Relaxed structures from a DFT study of interstitial O at the coherent twin boundary on (111) in Ir (Fm-3m)

They can include metastable forms and reference structures, such as a clean host or a free molecule. Learned potentials proposed many of the starting structures, and made any amorphous part.

A guest at one site (Ir192O), relaxed in r2SCAN:
193
Lattice="8.1569 -4.7094 0 0 9.4187 0 0 0 35.5277" pbc="T T T"
Ir 4.079 -2.355 0.009
Ir 6.798 -2.355 0.009
Ir -0.001 0.001 0.008
Ir 2.719 0.001 0.008
Ir 5.439 0.001 0.009
Ir 1.359 2.356 0.008
Ir 4.077 2.355 0.009
Ir 6.796 2.355 0.009
Ir -0.001 4.711 0.009
Ir 2.719 4.711 0.009
Ir 5.437 4.71 0.009
Ir 1.359 7.066 0.009
Ir 5.438 -3.139 2.224
Ir 1.359 -0.783 2.223
Ir 4.079 -0.784 2.224
Ir 6.798 -0.784 2.224
Ir 0 1.57 2.223
Ir 2.718 1.57 2.223
Ir 5.437 1.57 2.224
Ir 1.359 3.926 2.224
Ir 4.078 3.925 2.224
Ir 6.797 3.925 2.224
Ir -0.001 6.28 2.224
Ir 2.719 6.28 2.224
Ir 6.798 -3.923 4.442
Ir 2.718 -1.569 4.442
Ir 5.438 -1.569 4.443
Ir 1.359 0.786 4.443
Ir 4.078 0.786 4.442
Ir 6.797 0.786 4.442
Ir 0 3.14 4.442
Ir 2.719 3.14 4.442
Ir 5.438 3.14 4.443
Ir 1.359 5.495 4.443
Ir 4.078 5.495 4.442
Ir 0 7.85 4.442
Ir 4.078 -2.354 6.646
Ir 6.797 -2.354 6.645
Ir 0 0.001 6.646
Ir 2.719 0.001 6.646
Ir 5.438 0.001 6.646
Ir 1.359 2.356 6.646
Ir 4.078 2.356 6.645
Ir 6.797 2.355 6.646
Ir 0 4.71 6.646
Ir 2.719 4.71 6.646
Ir 5.437 4.71 6.646
Ir 1.359 7.065 6.645
Ir 5.438 -3.139 8.869
Ir 1.359 -0.784 8.87
Ir 4.079 -0.784 8.87
Ir 6.797 -0.784 8.869
Ir 0 1.571 8.87
Ir 2.719 1.571 8.87
Ir 5.438 1.57 8.869
Ir 1.359 3.926 8.87
Ir 4.078 3.925 8.869
Ir 6.797 3.925 8.87
Ir 0 6.28 8.869
Ir 2.719 6.28 8.869
Ir 4.078 -2.354 11.094
Ir 6.797 -2.354 11.094
Ir 0 0.001 11.093
Ir 2.718 0.001 11.093
Ir 5.438 0.001 11.094
Ir 1.359 2.355 11.093
Ir 4.079 2.356 11.094
Ir 6.797 2.355 11.094
Ir 0 4.71 11.094
Ir 2.719 4.71 11.094
Ir 5.438 4.71 11.094
Ir 1.359 7.064 11.094
Ir 6.797 -3.924 13.297
Ir 2.719 -1.569 13.297
Ir 5.438 -1.569 13.298
Ir 1.359 0.786 13.297
Ir 4.078 0.786 13.297
Ir 6.797 0.786 13.297
Ir 0 3.14 13.297
Ir 2.719 3.14 13.297
Ir 5.438 3.14 13.298
Ir 1.359 5.495 13.298
Ir 4.078 5.495 13.297
Ir 0 7.85 13.297
Ir 5.437 -3.139 15.517
Ir 1.359 -0.783 15.514
Ir 4.078 -0.784 15.516
Ir 6.797 -0.784 15.517
Ir 0.001 1.57 15.514
Ir 2.717 1.57 15.514
Ir 5.438 1.571 15.517
Ir 1.359 3.926 15.516
Ir 4.078 3.926 15.517
Ir 6.797 3.925 15.516
Ir -0.001 6.28 15.517
Ir 2.719 6.28 15.517
Ir 4.078 -2.353 17.733
Ir 6.805 -2.358 17.726
Ir 0.002 0.002 17.732
Ir 2.717 0.002 17.732
Ir 5.437 0.001 17.733
Ir 1.359 2.353 17.732
Ir 4.071 2.351 17.726
Ir 6.798 2.356 17.733
Ir 0 4.709 17.733
Ir 2.718 4.709 17.733
Ir 5.439 4.71 17.733
Ir 1.359 7.073 17.726
Ir 2.723 -1.57 19.947
Ir 5.447 -1.575 19.937
Ir 4.082 0.783 19.947
Ir 0 3.145 19.947
Ir 2.718 3.145 19.947
Ir 5.428 3.135 19.937
Ir 8.153 3.139 19.947
Ir 1.359 5.506 19.937
Ir 6.794 5.492 19.947
Ir 1.359 0.786 19.96
Ir 6.797 0.786 19.951
Ir 4.078 5.495 19.951
Ir 4.108 -0.801 22.131
Ir 6.767 3.908 22.131
Ir 1.359 3.96 22.131
Ir 5.444 -3.141 22.17
Ir 1.359 -0.784 22.18
Ir 6.802 -0.789 22.17
Ir 0 1.57 22.18
Ir 2.718 1.57 22.18
Ir 5.431 1.569 22.17
Ir 4.073 3.921 22.17
Ir 0.001 6.287 22.17
Ir 2.717 6.287 22.17
Ir 2.94 -0.127 24.315
Ir 1.359 2.611 24.315
Ir 7.935 4.582 24.315
Ir 6.808 -2.36 24.397
Ir 5.487 -0.003 24.392
Ir 8.135 0.045 24.392
Ir 4.067 2.349 24.397
Ir 6.769 2.315 24.392
Ir 5.388 4.706 24.392
Ir 2.74 4.755 24.392
Ir 4.106 7.024 24.392
Ir 1.359 7.078 24.397
O 1.359 0.786 24.987
Ir 6.807 -3.928 26.645
Ir 2.718 -1.559 26.645
Ir 5.446 -1.574 26.644
Ir 4.069 0.782 26.645
Ir 6.797 0.786 26.639
Ir 0.008 3.134 26.645
Ir 2.71 3.134 26.645
Ir 5.43 3.136 26.644
Ir 1.359 5.504 26.644
Ir 4.078 5.495 26.639
Ir 0.001 7.86 26.645
Ir 1.359 0.786 26.94
Ir 6.798 -2.355 28.879
Ir 2.75 -0.017 28.941
Ir 5.441 0.004 28.886
Ir 8.153 0.002 28.886
Ir 1.359 2.392 28.941
Ir 4.077 2.355 28.879
Ir 6.798 2.351 28.886
Ir 2.723 4.712 28.886
Ir 5.434 4.713 28.886
Ir 8.125 4.692 28.941
Ir 1.359 7.066 28.879
Ir 4.077 7.061 28.886
Ir 5.436 -3.138 31.096
Ir 8.151 -3.136 31.106
Ir 4.09 -0.791 31.115
Ir 6.796 -0.783 31.096
Ir 2.724 1.574 31.106
Ir 5.439 1.571 31.096
Ir 1.359 3.939 31.115
Ir 4.08 3.926 31.096
Ir 6.786 3.919 31.115
Ir 0 6.278 31.096
Ir 2.719 6.278 31.096
Ir 1.359 8.629 31.106
Ir 2.721 -1.57 33.319
Ir 5.443 -1.572 33.327
Ir 1.359 0.786 33.321
Ir 4.08 0.784 33.319
Ir 6.797 0.786 33.319
Ir 0 3.142 33.319
Ir 2.718 3.142 33.319
Ir 5.432 3.137 33.327
Ir 8.155 3.14 33.319
Ir 1.359 5.502 33.327
Ir 4.078 5.495 33.319
Ir 6.796 5.494 33.319

A guest at one site (Ir192O), relaxed in r2SCAN:
193
Lattice="8.1569 -4.7094 0 0 9.4187 0 0 0 35.5277" pbc="T T T"
Ir 4.078 -2.354 0.008
Ir 6.797 -2.354 0.008
Ir 0 0.001 0.008
Ir 2.719 0.001 0.008
Ir 5.437 0.001 0.008
Ir 1.36 2.355 0.008
Ir 4.077 2.355 0.008
Ir 6.797 2.355 0.008
Ir -0.001 4.709 0.008
Ir 2.719 4.709 0.008
Ir 5.438 4.709 0.008
Ir 1.36 7.064 0.008
Ir 5.438 -3.139 2.224
Ir 1.359 -0.784 2.224
Ir 4.078 -0.784 2.224
Ir 6.797 -0.785 2.223
Ir 0 1.57 2.224
Ir 2.719 1.57 2.223
Ir 5.438 1.57 2.224
Ir 1.359 3.925 2.224
Ir 4.078 3.925 2.224
Ir 6.797 3.925 2.223
Ir 0 6.279 2.224
Ir 2.719 6.279 2.223
Ir 6.797 -3.924 4.442
Ir 2.719 -1.57 4.442
Ir 5.438 -1.569 4.442
Ir 1.36 0.785 4.442
Ir 4.078 0.785 4.442
Ir 6.797 0.785 4.442
Ir -0.001 3.14 4.442
Ir 2.719 3.14 4.442
Ir 5.438 3.14 4.442
Ir 1.359 5.495 4.442
Ir 4.078 5.495 4.442
Ir 0 7.849 4.442
Ir 4.078 -2.355 6.646
Ir 6.797 -2.354 6.646
Ir 0 0 6.646
Ir 2.719 0 6.646
Ir 5.438 0 6.646
Ir 1.359 2.355 6.646
Ir 4.078 2.355 6.646
Ir 6.797 2.355 6.646
Ir 0 4.71 6.646
Ir 2.719 4.71 6.646
Ir 5.438 4.71 6.646
Ir 1.359 7.064 6.646
Ir 5.438 -3.139 8.871
Ir 1.359 -0.785 8.871
Ir 4.078 -0.785 8.871
Ir 6.797 -0.785 8.869
Ir 0 1.57 8.871
Ir 2.719 1.57 8.871
Ir 5.438 1.57 8.871
Ir 1.359 3.925 8.871
Ir 4.078 3.925 8.871
Ir 6.797 3.925 8.869
Ir 0 6.279 8.871
Ir 2.719 6.28 8.869
Ir 8.156 -4.709 11.094
Ir 4.078 -2.354 11.094
Ir 6.797 -2.355 11.094
Ir 2.719 0 11.095
Ir 5.438 0 11.094
Ir 1.359 2.355 11.095
Ir 4.078 2.355 11.095
Ir 6.797 2.355 11.094
Ir 0 4.709 11.094
Ir 2.719 4.71 11.094
Ir 5.437 4.709 11.094
Ir 1.359 7.065 11.094
Ir 6.796 -3.924 13.298
Ir 2.719 -1.567 13.298
Ir 5.438 -1.57 13.298
Ir 1.359 0.785 13.299
Ir 4.079 0.785 13.299
Ir 6.798 0.785 13.298
Ir 0.002 3.139 13.298
Ir 2.719 3.14 13.299
Ir 5.436 3.139 13.298
Ir 8.156 3.139 13.298
Ir 1.359 5.495 13.298
Ir 4.078 5.495 13.298
Ir 5.438 -3.139 15.52
Ir 8.155 -3.14 15.519
Ir 4.08 -0.786 15.519
Ir 6.803 -0.788 15.51
Ir 2.719 1.57 15.519
Ir 5.439 1.569 15.519
Ir 1.359 3.927 15.519
Ir 4.078 3.927 15.519
Ir 6.791 3.921 15.51
Ir 0 6.279 15.52
Ir 2.719 6.286 15.51
Ir 1.358 8.633 15.519
Ir 6.796 -2.352 17.739
Ir 2.719 -0.004 17.729
Ir 5.446 -0.004 17.722
Ir 8.154 0.001 17.739
Ir 1.355 2.357 17.729
Ir 4.082 2.357 17.729
Ir 6.799 2.357 17.739
Ir 2.719 4.719 17.722
Ir 5.44 4.71 17.739
Ir 8.148 4.705 17.722
Ir 1.36 7.062 17.739
Ir 4.077 7.062 17.739
Ir 1.326 0.766 19.909
Ir 4.111 0.766 19.909
Ir 2.719 3.178 19.909
Ir 6.795 -3.92 19.96
Ir 5.435 -1.574 19.96
Ir 8.152 -1.567 19.964
Ir 6.8 0.789 19.96
Ir 5.442 3.142 19.964
Ir 1.354 5.495 19.96
Ir 4.083 5.495 19.96
Ir 0.002 7.845 19.96
Ir 2.719 7.844 19.964
Ir 2.719 1.57 21.903
Ir 5.438 -3.139 22.195
Ir 1.366 -0.783 22.192
Ir 4.072 -0.783 22.192
Ir 6.789 -0.78 22.193
Ir 0.004 1.575 22.192
Ir 5.433 1.575 22.192
Ir 1.357 3.919 22.192
Ir 4.08 3.919 22.192
Ir 6.805 3.93 22.193
Ir 0 6.279 22.195
Ir 2.719 6.27 22.193
O 2.719 1.57 23.844
Ir 6.748 -2.352 24.413
Ir 0.007 0.005 24.417
Ir 5.43 0.005 24.417
Ir 8.13 0.042 24.413
Ir 6.846 2.357 24.413
Ir 2.719 4.701 24.417
Ir 5.464 4.751 24.413
Ir 1.336 7.021 24.413
Ir 4.101 7.021 24.413
Ir 2.719 -0.255 24.519
Ir 1.138 2.483 24.519
Ir 4.299 2.483 24.519
Ir 6.8 -3.919 26.662
Ir 5.432 -1.57 26.662
Ir 8.124 -1.55 26.709
Ir 1.356 0.783 26.66
Ir 4.081 0.783 26.66
Ir 6.795 0.79 26.662
Ir 2.719 3.144 26.66
Ir 5.471 3.159 26.709
Ir 1.356 5.49 26.662
Ir 4.081 5.49 26.662
Ir 0.005 7.849 26.662
Ir 2.719 7.811 26.709
Ir 6.793 -2.355 28.901
Ir 0.001 0.001 28.895
Ir 2.719 0.001 28.896
Ir 5.436 0.001 28.895
Ir 8.155 0.004 28.901
Ir 1.36 2.355 28.896
Ir 4.077 2.355 28.896
Ir 6.801 2.354 28.901
Ir 2.719 4.708 28.895
Ir 5.439 4.714 28.901
Ir 1.357 7.061 28.901
Ir 4.081 7.061 28.901
Ir 5.438 -3.139 31.113
Ir 8.154 -3.139 31.101
Ir 4.079 -0.787 31.101
Ir 6.794 -0.783 31.099
Ir 2.719 1.57 31.096
Ir 5.44 1.57 31.101
Ir 1.358 3.927 31.101
Ir 4.079 3.927 31.101
Ir 6.8 3.926 31.099
Ir 0 6.279 31.113
Ir 2.719 6.276 31.099
Ir 1.358 8.632 31.101
Ir 6.799 -3.925 33.322
Ir 2.719 -1.569 33.32
Ir 5.437 -1.568 33.322
Ir 1.36 0.785 33.318
Ir 4.078 0.785 33.318
Ir 6.795 0.785 33.322
Ir 0 3.14 33.32
Ir 2.719 3.139 33.318
Ir 5.437 3.14 33.32
Ir 1.361 5.493 33.322
Ir 4.077 5.493 33.322
Ir 0 7.851 33.322

A guest at one site (Ir192O), relaxed in r2SCAN:
193
Lattice="8.1569 -4.7094 0 0 9.4187 0 0 0 35.5277" pbc="T T T"
Ir 4.084 -2.357 0.028
Ir 6.796 -2.351 0.019
Ir 0 0.001 0.019
Ir 2.721 0 0.019
Ir 5.437 0.001 0.02
Ir 1.36 2.358 0.019
Ir 4.072 2.352 0.028
Ir 6.795 2.354 0.019
Ir 0 4.717 0.028
Ir 2.719 4.71 0.02
Ir 5.435 4.709 0.019
Ir 1.361 7.063 0.019
Ir 5.44 -3.14 2.236
Ir 1.359 -0.784 2.234
Ir 4.079 -0.784 2.236
Ir 6.797 -0.783 2.236
Ir 0 1.571 2.234
Ir 2.716 1.569 2.236
Ir 5.437 1.57 2.236
Ir 1.359 3.926 2.236
Ir 4.077 3.925 2.236
Ir 6.797 3.925 2.234
Ir 0 6.283 2.236
Ir 2.719 6.279 2.236
Ir 6.797 -3.924 4.452
Ir 2.719 -1.569 4.453
Ir 5.438 -1.569 4.453
Ir 1.359 0.786 4.452
Ir 4.078 0.785 4.453
Ir 6.797 0.786 4.453
Ir 0 3.141 4.453
Ir 2.718 3.14 4.453
Ir 5.437 3.14 4.453
Ir 1.359 5.496 4.453
Ir 4.078 5.495 4.453
Ir 0 7.85 4.452
Ir 4.078 -2.354 6.657
Ir 6.797 -2.354 6.656
Ir 0 0.001 6.654
Ir 2.718 0.001 6.656
Ir 5.437 0.001 6.656
Ir 1.359 2.355 6.656
Ir 4.078 2.356 6.657
Ir 6.797 2.355 6.656
Ir 0 4.71 6.657
Ir 2.719 4.71 6.656
Ir 5.438 4.71 6.656
Ir 1.359 7.065 6.656
Ir 5.437 -3.139 8.879
Ir 1.358 -0.784 8.879
Ir 4.077 -0.784 8.879
Ir 6.797 -0.784 8.879
Ir 0 1.57 8.879
Ir 2.719 1.571 8.879
Ir 5.437 1.571 8.879
Ir 1.359 3.925 8.879
Ir 4.079 3.925 8.879
Ir 6.798 3.926 8.879
Ir 0 6.28 8.879
Ir 2.719 6.281 8.879
Ir 4.078 -2.354 11.102
Ir 6.797 -2.354 11.102
Ir 0 0.001 11.103
Ir 2.719 0.001 11.102
Ir 5.437 0.001 11.101
Ir 1.359 2.356 11.102
Ir 4.078 2.355 11.102
Ir 6.797 2.355 11.102
Ir 0 4.71 11.102
Ir 2.719 4.71 11.101
Ir 5.437 4.71 11.102
Ir 1.359 7.065 11.102
Ir 6.797 -3.924 13.306
Ir 2.719 -1.569 13.306
Ir 5.437 -1.569 13.305
Ir 1.359 0.785 13.306
Ir 4.078 0.786 13.305
Ir 6.797 0.786 13.305
Ir 0 3.14 13.306
Ir 2.719 3.14 13.305
Ir 5.437 3.14 13.306
Ir 1.359 5.495 13.305
Ir 4.078 5.495 13.305
Ir 0 7.85 13.306
Ir 5.438 -3.139 15.522
Ir 1.359 -0.784 15.524
Ir 4.078 -0.784 15.522
Ir 6.797 -0.784 15.522
Ir 0 1.571 15.524
Ir 2.718 1.57 15.522
Ir 5.438 1.57 15.522
Ir 1.359 3.925 15.522
Ir 4.078 3.925 15.522
Ir 6.797 3.925 15.524
Ir 0 6.281 15.522
Ir 2.718 6.28 15.522
Ir 4.079 -2.354 17.737
Ir 6.798 -2.354 17.737
Ir 0 0.001 17.741
Ir 2.718 0 17.737
Ir 5.437 0.001 17.735
Ir 1.358 2.355 17.737
Ir 4.077 2.355 17.737
Ir 6.797 2.356 17.737
Ir 0 4.711 17.737
Ir 2.719 4.71 17.735
Ir 5.438 4.71 17.737
Ir 1.359 7.066 17.737
Ir 5.44 -1.569 19.948
Ir 4.076 0.784 19.948
Ir 6.796 0.788 19.948
Ir 2.716 3.14 19.948
Ir 1.36 5.497 19.948
Ir 4.08 5.493 19.948
Ir 6.797 -3.923 19.956
Ir 2.717 -1.568 19.954
Ir 1.359 0.786 19.956
Ir 0 3.138 19.954
Ir 5.439 3.141 19.954
Ir 0 7.849 19.956
Ir 5.435 -3.137 22.168
Ir 1.361 -0.785 22.179
Ir 4.081 -0.786 22.165
Ir 6.797 -0.781 22.165
Ir 0 1.572 22.179
Ir 2.721 1.572 22.168
Ir 5.434 1.569 22.165
Ir 1.359 3.929 22.165
Ir 4.075 3.923 22.165
Ir 6.795 3.924 22.179
Ir 0 6.277 22.168
Ir 2.722 6.278 22.165
Ir 4.071 -2.35 24.385
Ir 6.793 -2.337 24.358
Ir 0 0.001 24.373
Ir 2.735 -0.004 24.358
Ir 5.437 0.001 24.37
Ir 6.784 2.343 24.358
Ir 1.363 2.372 24.358
Ir 4.085 2.36 24.385
Ir 0 4.702 24.385
Ir 2.719 4.71 24.37
Ir 5.421 4.705 24.358
Ir 1.372 7.053 24.358
Ir 6.581 -3.799 26.55
Ir 1.575 0.91 26.55
Ir 0 7.6 26.55
Ir 2.698 -1.557 26.634
Ir 5.413 -1.529 26.631
Ir 6.774 0.745 26.631
Ir 4.125 0.786 26.631
Ir 0 3.117 26.634
Ir 2.743 3.18 26.631
Ir 5.458 3.152 26.634
Ir 1.382 5.454 26.631
Ir 4.031 5.496 26.631
O 0 0.001 27.237
Ir 6.797 -2.36 28.889
Ir 4.069 -2.349 28.881
Ir 2.713 0.004 28.889
Ir 5.437 0.001 28.884
Ir 1.359 2.349 28.889
Ir 4.087 2.361 28.881
Ir 6.802 2.359 28.889
Ir 0 4.7 28.881
Ir 2.719 4.71 28.884
Ir 5.443 4.713 28.889
Ir 1.354 7.068 28.889
Ir 0 0.001 29.176
Ir 5.434 -3.137 31.095
Ir 4.084 -0.782 31.108
Ir 6.792 -0.78 31.108
Ir 2.722 1.573 31.095
Ir 5.436 1.564 31.108
Ir 1.364 3.929 31.108
Ir 4.072 3.927 31.108
Ir 0 6.276 31.095
Ir 2.72 6.274 31.108
Ir 1.399 -0.807 31.158
Ir 0 1.617 31.158
Ir 6.757 3.902 31.158
Ir 6.793 -3.922 33.335
Ir 2.727 -1.574 33.346
Ir 5.435 -1.569 33.328
Ir 1.363 0.788 33.335
Ir 4.079 0.787 33.328
Ir 6.798 0.784 33.328
Ir 2.721 3.141 33.328
Ir 5.429 3.135 33.346
Ir 0 3.15 33.346
Ir 1.358 5.493 33.328
Ir 4.077 5.497 33.328
Ir 0 7.846 33.335

A guest at one site (Ir192O), relaxed in r2SCAN:
193
Lattice="8.1569 -4.7094 0 0 9.4187 0 0 0 35.5277" pbc="T T T"
Ir 4.078 -2.354 0.005
Ir 6.797 -2.354 0.004
Ir -0.001 0.001 0.004
Ir 2.719 0.001 0.004
Ir 5.438 0.001 0.004
Ir 1.359 2.356 0.003
Ir 4.078 2.355 0.004
Ir 6.797 2.356 0.005
Ir 0 4.71 0.004
Ir 2.718 4.71 0.004
Ir 5.437 4.71 0.004
Ir 1.359 7.065 0.004
Ir 5.437 -3.139 2.221
Ir 1.359 -0.784 2.219
Ir 4.078 -0.784 2.221
Ir 6.797 -0.784 2.219
Ir 0 1.571 2.219
Ir 2.718 1.571 2.219
Ir 5.438 1.571 2.221
Ir 1.359 3.925 2.219
Ir 4.078 3.925 2.219
Ir 6.797 3.925 2.221
Ir 0 6.28 2.221
Ir 2.719 6.28 2.221
Ir 6.797 -3.924 4.439
Ir 2.719 -1.569 4.439
Ir 5.437 -1.569 4.439
Ir 1.359 0.786 4.438
Ir 4.078 0.786 4.439
Ir 6.797 0.786 4.439
Ir 0 3.14 4.438
Ir 2.718 3.14 4.438
Ir 5.438 3.141 4.439
Ir 1.359 5.495 4.439
Ir 4.078 5.495 4.439
Ir 0 7.85 4.439
Ir 4.078 -2.354 6.644
Ir 6.797 -2.354 6.643
Ir 0 0.001 6.643
Ir 2.718 0.001 6.643
Ir 5.438 0.001 6.643
Ir 1.359 2.356 6.643
Ir 4.078 2.356 6.643
Ir 6.797 2.356 6.644
Ir -0.001 4.71 6.643
Ir 2.719 4.71 6.643
Ir 5.437 4.71 6.643
Ir 1.359 7.065 6.643
Ir 5.437 -3.139 8.868
Ir 1.359 -0.784 8.867
Ir 4.078 -0.784 8.868
Ir 6.797 -0.784 8.867
Ir 0 1.571 8.868
Ir 2.718 1.571 8.868
Ir 5.438 1.571 8.868
Ir 1.359 3.925 8.868
Ir 4.078 3.925 8.867
Ir 6.797 3.925 8.868
Ir -0.001 6.28 8.868
Ir 2.719 6.28 8.868
Ir 4.078 -2.354 11.092
Ir 6.797 -2.354 11.091
Ir 0 0.001 11.091
Ir 2.718 0.001 11.091
Ir 5.437 0.001 11.092
Ir 1.359 2.356 11.094
Ir 4.078 2.356 11.091
Ir 6.797 2.356 11.092
Ir -0.001 4.71 11.091
Ir 2.719 4.71 11.091
Ir 5.438 4.71 11.092
Ir 1.359 7.065 11.092
Ir 6.797 -3.924 13.297
Ir 2.719 -1.569 13.297
Ir 5.437 -1.569 13.297
Ir 1.359 0.787 13.295
Ir 4.078 0.786 13.297
Ir 6.797 0.787 13.297
Ir 0 3.14 13.295
Ir 2.718 3.14 13.295
Ir 5.438 3.14 13.297
Ir 8.156 3.14 13.297
Ir 1.359 5.496 13.297
Ir 4.078 5.496 13.297
Ir 5.438 -3.139 15.517
Ir 1.359 -0.775 15.511
Ir 4.078 -0.783 15.517
Ir 6.805 -0.789 15.511
Ir 0.001 1.572 15.517
Ir 2.717 1.572 15.517
Ir 5.437 1.571 15.517
Ir 1.359 3.923 15.517
Ir 4.07 3.921 15.511
Ir 6.798 3.926 15.517
Ir 0 6.279 15.517
Ir 2.718 6.279 15.517
Ir 4.078 -2.354 17.736
Ir 6.793 -2.356 17.731
Ir 2.722 -0.001 17.731
Ir 5.447 -0.004 17.721
Ir 1.359 2.356 17.744
Ir 4.082 2.354 17.731
Ir 6.797 2.356 17.736
Ir 0 4.714 17.731
Ir 2.719 4.714 17.731
Ir 5.428 4.705 17.721
Ir 8.153 4.708 17.731
Ir 1.359 7.076 17.721
Ir 4.103 0.771 19.915
Ir 1.359 5.524 19.915
Ir 6.772 5.481 19.915
Ir 2.717 -1.565 19.952
Ir 5.442 -1.569 19.952
Ir 1.359 0.786 19.964
Ir 6.8 0.782 19.952
Ir 0 3.14 19.964
Ir 2.718 3.14 19.964
Ir 5.433 3.14 19.952
Ir 4.075 5.492 19.952
Ir 0.001 7.854 19.952
Ir 7.936 -3.266 22.105
Ir 2.939 1.443 22.105
Ir 1.359 4.18 22.105
Ir 1.359 -0.773 22.194
Ir 4.104 -0.825 22.192
Ir 6.806 -0.789 22.194
Ir 5.486 1.569 22.192
Ir 8.134 1.614 22.192
Ir 4.069 3.92 22.194
Ir 6.771 3.884 22.192
Ir 2.741 6.323 22.192
Ir 5.389 6.278 22.192
O 1.359 2.356 22.787
Ir 8.153 -4.702 24.419
Ir 4.078 -2.354 24.408
Ir 6.801 -2.36 24.419
Ir 2.722 0.007 24.419
Ir 5.446 -0.004 24.415
Ir 4.074 2.349 24.419
Ir 6.797 2.356 24.408
Ir 0.007 4.71 24.419
Ir 2.711 4.71 24.419
Ir 5.429 4.705 24.415
Ir 1.359 7.075 24.415
Ir 1.359 2.356 24.728
Ir 6.799 -3.922 26.652
Ir 2.729 -1.57 26.653
Ir 5.431 -1.577 26.653
Ir 8.106 -1.54 26.714
Ir 1.359 0.728 26.714
Ir 4.076 0.787 26.652
Ir 6.801 0.796 26.653
Ir 5.444 3.132 26.653
Ir 8.146 3.139 26.653
Ir 2.769 3.17 26.714
Ir 1.359 5.493 26.652
Ir 4.074 5.505 26.653
Ir 4.078 -2.354 28.889
Ir 6.79 -2.356 28.898
Ir 2.724 -0.004 28.898
Ir 5.435 0.002 28.884
Ir 8.155 0.008 28.898
Ir 1.359 2.356 28.895
Ir 4.085 2.354 28.898
Ir 6.797 2.356 28.889
Ir 2.72 4.717 28.898
Ir 5.44 4.712 28.884
Ir 8.152 4.705 28.898
Ir 1.359 7.062 28.884
Ir 8.155 -3.14 31.096
Ir 4.08 -0.786 31.099
Ir 6.795 -0.783 31.097
Ir 2.72 1.57 31.096
Ir 5.44 1.569 31.099
Ir 1.359 3.927 31.096
Ir 4.08 3.926 31.097
Ir 6.795 3.924 31.099
Ir -0.001 6.283 31.099
Ir 2.719 6.283 31.099
Ir 5.435 6.279 31.099
Ir 1.359 8.633 31.097
Ir 6.797 -3.924 33.316
Ir 2.719 -1.567 33.317
Ir 5.439 -1.57 33.317
Ir 1.359 0.786 33.314
Ir 4.078 0.786 33.316
Ir 6.799 0.785 33.317
Ir 0 3.14 33.314
Ir 2.718 3.14 33.314
Ir 5.436 3.139 33.317
Ir 1.359 5.495 33.316
Ir 4.076 5.494 33.317
Ir -0.001 7.852 33.317
